Relaxed structures from a DFT study of gaseous SiH3(NHMe); name: (methylamino)silane

They can include metastable forms and fragments. An ion may have rearranged or come apart. Learned potentials proposed many of the starting structures.

The neutral form of SiH3(NHMe) (1 C, 7 H, 1 N and 1 Si atoms, singlet), relaxed in ωB97X-D3(BJ):
10
pbc="F F F"
Si 0.92 1.023 -0.228
H 0.966 0.895 -1.707
H 0.135 2.257 0.07
H 2.283 1.199 0.331
C -1.022 -0.955 0.029
N 0.272 -0.424 0.431
H -1.866 -0.499 0.564
H -1.17 -0.775 -1.039
H -1.062 -2.037 0.184
H 0.543 -0.683 1.366

The cation of SiH3(NHMe) (1 C, 7 H, 1 N and 1 Si atoms, charge +1, doublet), relaxed in ωB97X-D3(BJ):
10
pbc="F F F"
Si 0.938 0.907 -0.82
H 1.091 0.136 -2.069
H -0.141 1.904 -0.839
H 2.205 1.321 -0.199
C -1.077 -0.652 0.619
N 0.296 -0.38 0.334
H -1.242 -0.529 1.702
H -1.736 0.004 0.056
H -1.287 -1.71 0.407
H 0.953 -1.001 0.811
